Relaxed structures from a DFT study of an O vacancy in amorphous In-Ga-Zn oxide (In:Ga:Zn = 1:3:2)

They can include metastable forms and reference structures, such as a clean host or a free molecule. Learned potentials proposed many of the starting structures, and made any amorphous part.

A periodic cell (Ga36In12O95Zn24, charge +2), relaxed in r2SCAN:
167
Lattice="12.808 0 0 0 12.808 0 0 0 12.808" pbc="T T T"
Zn 8.375 7.851 0.03
Ga 4.806 7.834 0.08
Zn 3.178 10.592 0.074
O 0.509 2.818 0.215
Ga 1.792 7.917 0.163
Ga 4.792 4.711 0.411
O 10.45 1.57 0.469
O 7.779 12.702 0.509
O 9.969 4.449 0.84
O 10.328 7.84 0.774
O 4.73 9.536 0.827
Ga 8.167 10.961 0.841
In 1.628 1.001 0.902
O 5.124 0.305 1.223
O 7.784 2.494 1.178
O 5.056 6.396 1.242
O 12.112 10.674 1.451
O 2.635 11.985 1.486
In 10.913 12.455 1.487
Ga 6.813 0.955 1.634
O 5.351 3.513 1.671
Zn 9.676 6.126 1.712
O 7.931 7.04 1.725
Ga 9.948 2.83 1.822
O 2.405 7.736 1.909
Ga 0.475 3.573 1.974
O 9.503 10.932 2.136
O 2.117 2.643 2.19
O 0.095 0.311 2.251
In 10.87 9.221 2.302
O 7.088 10.395 2.278
Zn 0.917 11.303 2.328
Ga 6.367 6.728 2.546
O 0.75 5.224 2.646
Ga 5.417 9.685 2.597
Ga 4.066 12.434 2.587
O 11.687 3.019 2.796
Zn 7.041 3.428 2.948
Zn 2.505 6.01 2.911
O 12.393 8.007 2.929
In 3.897 3.086 3.101
O 10.19 0.754 3.163
Ga 1.331 8.476 3.213
O 8.957 3.069 3.441
O 6.964 0.929 3.467
O 10.179 5.916 3.547
O 5.649 8.103 3.525
O 4.481 10.94 3.559
O 3.944 5.086 3.737
Ga 8.351 10.518 3.736
O 3.847 1.023 3.799
O 1.427 10.181 3.793
O 6.908 5.474 3.869
O 9.687 9.234 4.024
In 12.143 1.112 4.059
In 12.302 6.264 4.092
Ga 8.682 1.134 4.176
Zn 10.641 3.783 4.479
O 1.649 7.145 4.488
O 5.683 3.149 4.554
Ga 8.668 5.826 4.589
O 1.107 1.904 4.931
O 12.132 11.938 4.937
Ga 5.379 4.93 5.027
O 8.759 12.019 4.973
Zn 5.568 1.254 5.094
O 7.1 10.057 5.106
Ga 2.607 1.009 5.295
Ga 0.823 10.994 5.371
O 12.105 4.824 5.549
Zn 6.125 8.445 5.493
O 2.363 12.01 5.583
O 11.271 2.241 5.674
O 8.391 7.312 5.668
Ga 9.865 8.459 5.662
O 9.312 4.605 5.797
O 11.475 7.563 5.757
In 4.14 10.869 5.753
Zn 10.543 11.609 5.933
O 8.376 1.683 5.961
In 3.013 7.156 6.018
O 4.191 8.834 5.974
O 5.681 12.364 6.039
Zn 0.323 3.275 6.071
Ga 7.318 11.551 6.17
O 4.343 5.628 6.388
O 3.905 1.515 6.487
Zn 7.932 3.478 6.639
O 6.828 5.068 6.752
O 0.608 9.854 6.762
O 9.945 9.924 6.802
Ga 10.019 1.697 6.9
Ga 12.702 8.168 6.947
Zn 10.683 5.095 7.125
O 1.768 3.714 7.289
O 1.368 7.05 7.339
Ga 7.809 6.615 7.429
O 6.509 7.957 7.354
O 10.667 0.1 7.485
Ga 4.064 0.309 7.876
O 3.91 11.288 7.916
O 7.665 11.312 7.966
O 9.467 3.018 8.084
Zn 0.937 5.256 8.092
O 9.561 6.533 8.083
In 5.234 4.96 8.224
O 12.011 4.371 8.325
Ga 9.176 10.36 8.409
O 11.989 8.469 8.62
Ga 2.372 2.76 8.686
O 2.541 0.934 8.799
Zn 0.396 10.12 8.81
O 6.726 3.352 8.939
Ga 5.486 7.823 8.868
O 5.351 0.715 9.11
O 4.029 6.651 9.066
Zn 2.134 7.59 9.177
Ga 11.315 12.711 9.21
O 4.014 3.53 9.255
O 6.687 6.344 9.295
Ga 10.432 7.671 9.287
O 2.117 9.425 9.412
O 0.15 11.91 9.424
Zn 6.926 12.382 9.441
Ga 8.373 2.675 9.498
Ga 3.667 10.39 9.518
Ga 12.07 3.206 9.71
O 9.198 9.023 9.713
O 10.06 11.427 9.656
Ga 5.408 2.408 9.818
O 5.171 9.339 9.79
O 1.48 5.896 9.91
O 8.278 0.904 9.975
O 1.102 2.853 10.099
O 11.356 1.523 10.162
In 1.682 0.118 10.521
Zn 3.231 5.828 10.816
O 11.062 6.801 10.771
Zn 12.739 5.719 11.008
O 3.346 11.511 11.037
Ga 6.978 6.164 11.104
O 6.285 11.644 11.136
O 8.758 3.249 11.225
O 11.53 4.169 11.206
Zn 6.486 9.769 11.226
Ga 9.909 10.362 11.194
O 5.782 1.998 11.548
O 11.548 9.58 11.515
O 8.682 6.15 11.707
Zn 2.101 3.155 11.812
Ga 9.844 4.681 11.812
O 6.04 4.787 11.837
In 4.828 0.176 11.865
In 9.019 0.823 11.878
O 3.292 7.505 11.93
O 6.377 7.822 11.853
O 2.884 1.279 11.95
Zn 12.002 1.735 12.083
Ga 11.546 7.881 12.191
O 8.345 9.766 12.235
O 0.359 12.785 12.193
O 3.22 4.604 12.3
O 10.115 11.875 12.324
Zn 7.074 3.218 12.366
Zn 12.779 10.831 12.359
O 0.302 6.983 12.516
O 1.514 9.718 12.798

A periodic cell (Ga36In12O95Zn24, charge +2), relaxed in HSE06:
167
Lattice="12.808 0 0 0 12.808 0 0 0 12.808" pbc="T T T"
Zn 8.381 7.848 0.033
O 1.518 9.718 0
Ga 4.81 7.833 0.091
Zn 3.176 10.593 0.078
O 0.492 2.804 0.214
Ga 1.788 7.92 0.166
Ga 4.791 4.723 0.412
O 10.441 1.554 0.479
O 7.761 12.67 0.522
O 9.965 4.442 0.846
O 10.332 7.845 0.79
O 4.727 9.531 0.839
In 1.607 0.992 0.9
Ga 8.181 10.942 0.855
O 5.116 0.297 1.218
O 7.754 2.463 1.158
O 5.065 6.399 1.25
O 12.101 10.669 1.467
O 2.625 11.991 1.487
In 10.905 12.444 1.506
Ga 6.806 0.931 1.639
O 5.334 3.513 1.662
Zn 9.671 6.121 1.725
O 7.931 7.037 1.726
Ga 9.963 2.83 1.822
O 2.376 7.722 1.912
Ga 0.46 3.558 1.971
O 9.508 10.919 2.148
O 0.081 0.306 2.248
O 2.102 2.631 2.177
In 10.872 9.215 2.314
O 7.1 10.38 2.29
Zn 0.913 11.3 2.329
O 0.712 5.21 2.645
Ga 6.375 6.733 2.55
Ga 5.424 9.685 2.603
Ga 4.058 12.426 2.58
O 11.681 3.001 2.794
Zn 7.032 3.399 2.94
Zn 2.463 5.993 2.911
O 12.379 8 2.958
In 3.885 3.061 3.067
O 10.194 0.734 3.179
Ga 1.318 8.461 3.222
O 8.954 3.051 3.421
O 6.966 0.935 3.466
O 5.654 8.103 3.524
O 10.159 5.896 3.561
O 4.485 10.942 3.553
O 3.899 5.043 3.716
Ga 8.357 10.507 3.749
O 3.832 1.018 3.781
O 1.411 10.167 3.787
O 6.892 5.473 3.876
O 9.7 9.234 4.033
In 12.14 1.102 4.06
In 12.28 6.253 4.092
Ga 8.683 1.132 4.177
O 5.66 3.142 4.536
Zn 10.628 3.769 4.488
O 1.653 7.135 4.489
Ga 8.652 5.811 4.612
O 1.102 1.887 4.92
O 12.142 11.939 4.94
Ga 5.333 4.917 4.976
O 8.754 12.012 4.974
Zn 5.552 1.244 5.086
O 7.115 10.046 5.119
Ga 2.598 0.992 5.277
Ga 0.825 10.987 5.362
O 12.102 4.818 5.538
Zn 6.12 8.449 5.505
O 2.366 11.996 5.565
O 11.278 2.232 5.668
O 8.402 7.306 5.675
Ga 9.87 8.455 5.67
O 9.309 4.594 5.81
O 11.477 7.556 5.769
In 4.142 10.876 5.752
Zn 10.546 11.61 5.928
O 8.394 1.689 5.956
In 3.018 7.172 6.006
O 4.182 8.849 5.961
O 5.684 12.343 6.017
Zn 0.334 3.275 6.052
Ga 7.321 11.545 6.172
O 4.366 5.659 6.352
O 3.89 1.487 6.468
Zn 7.943 3.478 6.701
O 0.61 9.851 6.747
O 6.847 5.08 6.789
O 9.954 9.925 6.804
Ga 10.028 1.693 6.893
Ga 12.709 8.17 6.944
Zn 10.691 5.115 7.122
O 1.762 3.712 7.288
O 1.383 7.059 7.323
Ga 7.815 6.623 7.437
O 6.509 7.953 7.367
O 10.681 0.102 7.483
Ga 4.051 0.315 7.877
O 3.902 11.299 7.915
O 7.69 11.332 7.964
O 9.481 2.985 8.102
Zn 0.946 5.262 8.09
O 9.566 6.562 8.085
In 5.244 4.987 8.201
O 12.013 4.396 8.333
Ga 9.203 10.392 8.408
O 12 8.483 8.611
Ga 2.382 2.78 8.69
O 2.562 0.96 8.833
Zn 0.424 10.136 8.787
O 6.767 3.344 8.929
Ga 5.498 7.826 8.884
O 5.38 0.732 9.047
O 4.04 6.657 9.055
O 4.048 3.539 9.195
Zn 2.151 7.601 9.152
Ga 11.343 12.727 9.201
O 6.682 6.351 9.316
Ga 10.441 7.701 9.28
O 2.135 9.434 9.404
O 0.178 11.929 9.404
Zn 6.929 12.395 9.443
Ga 8.395 2.657 9.52
Ga 3.679 10.4 9.517
Ga 12.088 3.233 9.716
O 9.218 9.059 9.708
O 10.092 11.445 9.661
Ga 5.426 2.41 9.769
O 5.176 9.346 9.789
O 1.478 5.924 9.903
O 8.286 0.899 10.025
O 11.404 1.538 10.146
O 1.122 2.911 10.096
In 1.694 0.108 10.527
Zn 3.213 5.843 10.823
O 11.057 6.842 10.766
Zn 12.724 5.758 10.99
O 3.349 11.519 11.037
Ga 6.983 6.167 11.117
O 6.253 11.66 11.128
O 8.754 3.248 11.238
O 11.52 4.202 11.193
Zn 6.486 9.785 11.23
Ga 9.912 10.376 11.193
O 5.749 2.002 11.507
O 11.537 9.591 11.536
O 8.687 6.146 11.714
Zn 2.097 3.149 11.83
Ga 9.836 4.669 11.823
In 4.82 0.192 11.869
In 8.995 0.806 11.924
O 6.048 4.799 11.856
O 3.294 7.505 11.949
O 6.374 7.824 11.861
O 2.869 1.267 11.964
Zn 11.994 1.705 12.08
Ga 11.536 7.893 12.198
O 8.344 9.768 12.235
O 0.364 12.774 12.184
Zn 7.048 3.201 12.35
O 3.229 4.601 12.294
O 10.096 11.871 12.348
Zn 12.778 10.822 12.379
O 0.295 7.003 12.513

A periodic cell (Ga36In12O95Zn24, charge +2), relaxed in r2SCAN:
167
Lattice="12.808 0 0 0 12.808 0 0 0 12.808" pbc="T T T"
Zn 8.351 7.86 0.041
Zn 3.171 10.579 0.043
Ga 4.782 7.803 0.073
Ga 1.781 7.898 0.148
O 0.512 2.788 0.18
O 10.501 1.549 0.442
Ga 4.843 4.664 0.408
O 7.616 12.553 0.505
O 9.986 4.493 0.735
O 7.903 2.288 0.814
O 10.321 7.838 0.772
O 4.705 9.509 0.818
In 1.617 0.973 0.866
Ga 8.165 10.885 0.855
O 5.045 0.373 1.183
O 5.06 6.358 1.229
O 12.114 10.653 1.433
Ga 6.762 0.983 1.538
O 2.623 11.957 1.464
In 10.919 12.433 1.465
Ga 9.989 2.878 1.696
O 5.471 3.462 1.673
Zn 9.662 6.118 1.683
O 7.92 7.037 1.733
Ga 0.49 3.552 1.935
O 2.406 7.713 1.89
O 2.142 2.625 2.142
O 9.503 10.904 2.142
O 0.103 0.288 2.233
In 10.877 9.205 2.3
O 7.102 10.266 2.283
Zn 0.918 11.277 2.318
Ga 6.354 6.709 2.542
O 0.76 5.2 2.618
Ga 5.395 9.648 2.584
Ga 4.054 12.428 2.555
O 11.68 3.017 2.739
Zn 2.513 5.982 2.89
O 12.4 7.986 2.915
Zn 7.024 3.392 3.033
In 3.923 3.05 3.059
O 10.207 0.7 3.16
Ga 1.338 8.451 3.201
O 8.934 3.056 3.268
O 6.95 1.042 3.369
O 10.175 5.892 3.513
O 5.597 8.064 3.523
O 4.493 10.94 3.529
O 3.966 5.05 3.682
Ga 8.345 10.46 3.734
O 3.846 1.007 3.785
O 1.43 10.155 3.784
O 6.899 5.462 3.867
In 12.145 1.086 4.032
O 9.703 9.207 4.027
Ga 8.675 1.094 4.098
In 12.302 6.239 4.062
Zn 10.627 3.76 4.405
O 1.654 7.112 4.467
O 5.665 3.142 4.588
Ga 8.666 5.821 4.564
O 1.102 1.898 4.894
O 12.129 11.913 4.92
O 8.726 11.998 4.931
Ga 5.364 4.933 5.018
Zn 5.549 1.254 5.105
O 7.098 10.02 5.112
Ga 2.593 0.996 5.27
Ga 0.813 10.965 5.362
O 12.086 4.796 5.503
Zn 6.093 8.425 5.475
O 11.265 2.227 5.618
O 2.347 11.997 5.556
O 9.299 4.558 5.732
O 8.403 7.29 5.661
Ga 9.875 8.433 5.665
In 4.129 10.866 5.721
O 11.478 7.525 5.754
O 8.371 1.683 5.867
Zn 10.525 11.589 5.893
Zn 0.315 3.267 6.038
In 2.996 7.161 6.013
O 4.17 8.835 5.959
O 5.681 12.35 5.993
Ga 7.31 11.529 6.154
O 4.322 5.628 6.365
O 3.888 1.494 6.469
Zn 7.909 3.46 6.617
O 6.819 5.068 6.72
Ga 10.005 1.673 6.826
O 0.594 9.823 6.751
O 9.947 9.912 6.786
Ga 12.694 8.137 6.951
Zn 10.67 5.065 7.071
O 1.759 3.697 7.258
O 1.368 7.033 7.339
O 6.495 7.943 7.325
O 10.631 0.079 7.446
Ga 7.8 6.604 7.415
Ga 4.053 0.287 7.856
O 3.895 11.27 7.883
O 7.681 11.328 7.948
O 9.458 2.987 8.011
Zn 0.945 5.239 8.081
O 9.554 6.498 8.069
In 5.234 4.951 8.195
O 12.008 4.374 8.282
Ga 9.179 10.35 8.394
O 11.98 8.429 8.627
Ga 2.378 2.746 8.652
O 2.539 0.918 8.782
Ga 5.478 7.812 8.842
Zn 0.382 10.095 8.799
O 6.735 3.315 8.851
O 5.368 0.697 9.052
O 4.035 6.628 9.059
O 4.019 3.52 9.21
Zn 2.152 7.567 9.185
Ga 11.294 12.709 9.174
O 6.691 6.338 9.263
Ga 10.412 7.639 9.281
O 2.108 9.405 9.39
O 0.127 11.891 9.381
Zn 6.965 12.403 9.433
Ga 8.403 2.682 9.459
Ga 3.658 10.377 9.489
O 10.044 11.427 9.646
Ga 5.417 2.39 9.749
Ga 12.096 3.21 9.665
O 9.193 9.007 9.687
O 5.158 9.326 9.757
O 1.503 5.871 9.903
O 8.269 0.948 10.062
O 11.396 1.527 10.09
O 1.125 2.868 10.068
In 1.658 0.089 10.487
Zn 3.252 5.776 10.819
O 11.032 6.741 10.776
Zn 12.774 5.698 11.01
O 3.325 11.493 11.006
O 8.761 3.453 11.079
Ga 6.973 6.199 11.075
O 6.238 11.638 11.071
O 11.572 4.158 11.173
Zn 6.458 9.771 11.209
Ga 9.884 10.376 11.191
O 5.737 2.024 11.498
O 11.517 9.567 11.5
Ga 9.893 4.81 11.699
O 8.663 6.239 11.694
In 4.809 0.18 11.817
Zn 2.115 3.129 11.788
O 6.026 4.816 11.789
O 6.334 7.831 11.833
O 2.862 1.249 11.911
O 3.274 7.462 11.918
In 8.881 0.846 12.026
Zn 11.996 1.722 12.013
Zn 7.106 3.268 12.2
Ga 11.52 7.868 12.177
O 8.324 9.739 12.208
O 0.34 12.751 12.162
O 3.257 4.552 12.316
Zn 12.776 10.8 12.338
O 10.03 11.87 12.349
O 0.283 6.979 12.497
O 1.51 9.696 12.771

A periodic cell (Ga36In12O95Zn24, charge +2), relaxed in HSE06:
167
Lattice="12.808 0 0 0 12.808 0 0 0 12.808" pbc="T T T"
Zn 8.362 7.851 0.041
Zn 3.172 10.578 0.049
Ga 4.793 7.803 0.08
O 0.495 2.775 0.183
Ga 1.779 7.9 0.151
Ga 4.843 4.679 0.413
O 10.487 1.531 0.453
O 7.586 12.508 0.517
O 7.861 2.239 0.782
O 9.98 4.474 0.756
O 10.327 7.84 0.788
O 4.708 9.503 0.828
In 1.595 0.965 0.865
Ga 8.188 10.865 0.865
O 5.032 0.369 1.177
O 5.069 6.365 1.238
O 12.103 10.648 1.448
Ga 6.753 0.945 1.547
O 2.611 11.963 1.466
In 10.91 12.421 1.484
Ga 10.014 2.865 1.714
O 5.457 3.465 1.667
Zn 9.661 6.109 1.701
O 7.922 7.026 1.73
Ga 0.479 3.539 1.934
O 2.377 7.7 1.893
O 2.13 2.616 2.127
O 0.088 0.285 2.229
O 9.51 10.893 2.157
In 10.877 9.199 2.311
O 7.119 10.247 2.293
Zn 0.911 11.276 2.317
Ga 6.365 6.714 2.547
Ga 4.043 12.421 2.548
O 0.723 5.186 2.62
Ga 5.408 9.648 2.588
O 11.68 3 2.745
Zn 2.474 5.968 2.89
O 12.382 7.976 2.942
In 3.914 3.029 3.026
Zn 7.01 3.367 3.036
O 10.205 0.692 3.168
Ga 1.321 8.435 3.205
O 8.926 3.038 3.255
O 6.95 1.047 3.368
O 10.153 5.864 3.536
O 5.61 8.066 3.523
O 4.499 10.941 3.519
O 3.924 5.01 3.66
Ga 8.35 10.45 3.746
O 3.831 1.004 3.766
O 1.411 10.14 3.774
O 6.883 5.459 3.875
In 12.138 1.078 4.032
O 9.712 9.204 4.035
Ga 8.673 1.097 4.104
In 12.281 6.229 4.067
Zn 10.612 3.752 4.424
O 1.655 7.104 4.467
O 5.639 3.136 4.577
Ga 8.648 5.801 4.595
O 1.093 1.881 4.881
O 12.137 11.914 4.917
O 8.722 11.995 4.929
Ga 5.32 4.922 4.972
Zn 5.526 1.247 5.104
O 7.113 10.014 5.126
Ga 2.581 0.98 5.248
Ga 0.815 10.96 5.346
O 12.082 4.792 5.498
Zn 6.094 8.431 5.491
O 2.351 11.982 5.533
O 11.267 2.218 5.611
O 8.41 7.286 5.668
Ga 9.878 8.43 5.671
In 4.132 10.873 5.716
O 9.288 4.545 5.76
O 11.479 7.524 5.763
O 8.383 1.687 5.869
O 4.165 8.851 5.941
Zn 10.529 11.591 5.888
Zn 0.325 3.266 6.019
In 2.999 7.183 5.997
O 5.683 12.33 5.971
Ga 7.315 11.528 6.155
O 4.336 5.663 6.329
O 3.866 1.466 6.449
Zn 7.909 3.458 6.695
O 0.601 9.823 6.732
Ga 10.012 1.67 6.821
O 6.829 5.087 6.75
O 9.956 9.913 6.786
Ga 12.701 8.143 6.945
Zn 10.673 5.079 7.082
O 1.753 3.694 7.257
O 1.382 7.046 7.322
O 6.496 7.944 7.344
O 10.649 0.082 7.443
Ga 7.805 6.615 7.425
Ga 4.038 0.288 7.852
O 3.884 11.277 7.88
O 7.708 11.348 7.943
O 9.487 2.952 8.037
Zn 0.955 5.247 8.077
O 9.558 6.533 8.069
In 5.237 4.988 8.168
O 12.013 4.401 8.297
Ga 9.209 10.385 8.391
O 11.99 8.454 8.61
Ga 2.389 2.767 8.655
O 2.57 0.946 8.822
O 6.789 3.298 8.819
Zn 0.413 10.114 8.771
Ga 5.495 7.818 8.866
O 5.411 0.712 8.961
O 4.059 3.527 9.137
O 4.048 6.639 9.051
Zn 2.168 7.579 9.158
Ga 11.326 12.726 9.163
O 6.691 6.343 9.284
Ga 10.424 7.676 9.271
O 2.128 9.416 9.383
O 0.161 11.915 9.358
Zn 6.968 12.413 9.433
Ga 8.43 2.653 9.48
Ga 3.671 10.387 9.49
Ga 5.44 2.386 9.675
Ga 12.112 3.238 9.678
O 9.213 9.047 9.681
O 10.082 11.446 9.651
O 5.166 9.336 9.763
O 1.502 5.9 9.896
O 8.277 0.936 10.108
O 11.444 1.541 10.081
O 1.146 2.927 10.065
In 1.671 0.08 10.494
Zn 3.231 5.795 10.831
O 11.038 6.801 10.763
Zn 12.751 5.749 10.982
O 3.328 11.502 11.007
O 8.745 3.444 11.091
Ga 6.984 6.194 11.089
O 6.203 11.656 11.059
O 11.556 4.198 11.163
Zn 6.464 9.789 11.217
Ga 9.885 10.389 11.189
O 5.696 2.025 11.431
O 11.506 9.584 11.523
Ga 9.874 4.774 11.727
O 8.677 6.225 11.699
In 4.797 0.199 11.82
Zn 2.11 3.125 11.808
O 6.037 4.825 11.814
O 6.339 7.827 11.838
O 2.843 1.239 11.928
O 3.28 7.467 11.937
Zn 11.985 1.688 12.018
In 8.849 0.823 12.071
Zn 7.067 3.235 12.177
Ga 11.513 7.884 12.184
O 8.323 9.735 12.207
O 0.344 12.741 12.153
O 3.266 4.551 12.313
Zn 12.778 10.791 12.357
O 9.998 11.858 12.381
O 0.277 7.001 12.495
O 1.517 9.695 12.779

A periodic cell (Ga36In12O95Zn24, charge +2), relaxed in r2SCAN:
167
Lattice="12.808 0 0 0 12.808 0 0 0 12.808" pbc="T T T"
Ga 4.832 7.84 0.045
Zn 3.171 10.593 0.036
O 0.482 2.796 0.201
Ga 1.828 7.877 0.169
Ga 4.797 4.759 0.391
O 10.505 1.636 0.545
O 7.704 12.557 0.47
O 9.98 4.541 0.833
O 10.312 7.844 0.775
O 4.72 9.534 0.804
In 1.64 0.989 0.893
O 7.821 2.302 0.896
Ga 8.085 10.856 0.865
O 5.08 0.306 1.187
O 5.077 6.42 1.224
O 12.114 10.692 1.456
O 2.615 11.951 1.466
In 10.911 12.474 1.525
Ga 6.794 0.899 1.573
O 5.466 3.534 1.584
O 7.893 7.074 1.687
Ga 10.052 2.938 1.801
Zn 9.62 6.168 1.805
O 2.417 7.717 1.92
Ga 0.492 3.572 1.954
O 2.144 2.651 2.135
O 9.481 10.908 2.087
O 0.115 0.325 2.26
In 10.875 9.225 2.286
O 7.062 10.27 2.287
Zn 0.912 11.315 2.364
O 0.745 5.22 2.637
Ga 6.368 6.714 2.567
Ga 5.355 9.63 2.594
Ga 4.047 12.406 2.558
O 11.703 3.054 2.823
Zn 7.049 3.45 2.94
Zn 2.504 5.982 2.937
O 12.373 7.966 2.873
In 3.95 3.058 2.993
O 10.246 0.684 3.241
Ga 1.3 8.449 3.194
O 8.923 3.015 3.311
O 6.98 0.865 3.392
O 5.591 8.066 3.539
O 4.465 10.92 3.538
O 10.1 5.928 3.639
O 3.817 0.997 3.747
O 3.978 5.045 3.664
Ga 8.316 10.455 3.735
O 1.399 10.15 3.798
O 6.928 5.491 3.892
O 9.626 9.146 3.952
Ga 8.681 1.077 4.123
In 12.177 1.123 4.079
In 12.274 6.237 4.093
O 5.645 3.075 4.382
Zn 10.605 3.77 4.497
O 1.605 7.126 4.477
Ga 8.614 5.835 4.77
O 1.113 1.944 4.935
O 12.16 11.946 4.945
O 8.737 11.959 4.926
Zn 5.555 1.231 5.024
Ga 5.349 4.843 5.045
O 7.074 10.012 5.115
Ga 2.608 1.03 5.262
Ga 0.834 10.986 5.38
Zn 6.04 8.423 5.488
O 2.357 12.027 5.549
O 12.058 4.801 5.552
Ga 9.939 8.475 5.608
O 11.268 2.211 5.688
O 11.561 7.631 5.689
In 4.121 10.883 5.734
O 9.246 4.474 5.798
O 8.388 1.594 5.912
O 8.518 7.317 5.9
Zn 10.542 11.641 5.882
In 2.959 7.187 6.005
O 4.133 8.862 5.979
O 5.672 12.359 5.993
Zn 0.306 3.283 6.122
Ga 7.303 11.539 6.141
O 4.27 5.691 6.333
O 3.923 1.52 6.437
O 6.543 4.678 6.531
Zn 7.851 3.35 6.631
O 10.016 9.958 6.711
O 0.663 9.857 6.783
Ga 10.009 1.636 6.883
Ga 12.729 8.182 6.944
Zn 10.599 4.851 7.192
O 1.819 3.72 7.274
O 6.449 7.971 7.322
O 1.35 7.037 7.366
O 10.593 0.033 7.527
Ga 4.12 0.32 7.828
Ga 8.071 7.164 7.831
O 3.91 11.304 7.896
O 7.69 11.333 7.932
O 9.472 2.958 8.061
In 5.249 4.967 8.122
Zn 0.936 5.227 8.089
O 9.677 6.251 8.213
O 12.079 4.183 8.255
Ga 9.147 10.273 8.296
O 11.987 8.488 8.611
Ga 2.41 2.762 8.669
O 2.608 0.936 8.786
Ga 5.417 7.824 8.82
Zn 0.409 10.143 8.806
O 5.458 0.756 8.986
O 6.798 3.399 8.985
O 8.894 8.575 8.999
O 4.036 6.603 9.069
O 4.044 3.551 9.221
O 6.742 6.415 9.231
Zn 2.125 7.571 9.198
Ga 10.52 7.553 9.229
Ga 11.221 12.646 9.254
O 2.111 9.411 9.403
O 0.095 11.906 9.448
Zn 7.004 12.421 9.439
Ga 8.419 2.662 9.517
Ga 3.645 10.41 9.491
O 10.046 11.179 9.647
Ga 5.441 2.425 9.749
Ga 12.104 3.139 9.729
O 5.118 9.322 9.769
O 1.479 5.868 9.912
O 8.361 0.897 10.062
O 1.137 2.779 10.103
O 11.362 1.474 10.176
In 1.661 0.165 10.481
Zn 3.261 5.771 10.788
O 11.082 6.84 10.802
Zn 12.76 5.713 11.042
Ga 6.989 6.201 11.043
O 3.316 11.523 11.009
O 6.232 11.641 11.06
O 8.767 3.302 11.228
O 11.531 4.197 11.152
Zn 6.447 9.787 11.168
Ga 9.999 10.586 11.391
O 5.754 1.997 11.486
O 11.535 9.614 11.572
O 8.685 6.184 11.657
In 4.805 0.183 11.827
Zn 2.098 3.142 11.827
Ga 9.859 4.727 11.792
O 5.995 4.859 11.763
O 6.409 7.873 11.818
O 2.884 1.277 11.944
O 3.314 7.462 11.918
In 8.901 1.023 12.068
Zn 11.994 1.619 12.089
Ga 11.561 7.901 12.226
O 8.429 9.796 12.154
O 0.402 12.76 12.191
Zn 6.987 3.282 12.297
O 3.213 4.593 12.315
O 10.242 12.135 12.29
Zn 0.044 10.827 12.383
O 0.31 6.982 12.528
Zn 8.4 7.845 12.801
O 1.534 9.671 12.777
